Relaxed structures: Ge/Si on Si0.03125Ge0.96875(001)

Each layer is strained to the substrate's lattice, and an alloy is one quasirandom cell.

Bulk Si, strained in its (001) plane (Si4), relaxed in r2SCAN+rVV10:
{"group": "I4_1/amd", "origin": 2, "cell": {"a": 3.99, "c": 5.27}, "sites": [["Si", "4a", 0, 0.25, 0.875]]}

A superlattice of the two layers (Ge12Si12), relaxed in r2SCAN:
24
Lattice="3.9902 0 0 0 3.9902 0 0 0 32.78" pbc="T T T"
Ge 0 0 0.69
Ge 1.995 0 2.112
Ge 1.995 1.995 3.528
Ge 0 1.995 4.943
Ge 0 0 6.359
Ge 1.995 0 7.776
Ge 1.995 1.995 9.193
Ge 0 1.995 10.61
Ge 0 0 12.027
Ge 1.995 0 13.443
Ge 1.995 1.995 14.858
Ge 0 1.995 16.28
Si 0 0 17.641
Si 1.995 0 18.951
Si 1.995 1.995 20.267
Si 0 1.995 21.583
Si 0 0 22.9
Si 1.995 0 24.216
Si 1.995 1.995 25.533
Si 0 1.995 26.849
Si 0 0 28.166
Si 1.995 0 29.483
Si 1.995 1.995 30.799
Si 0 1.995 32.108
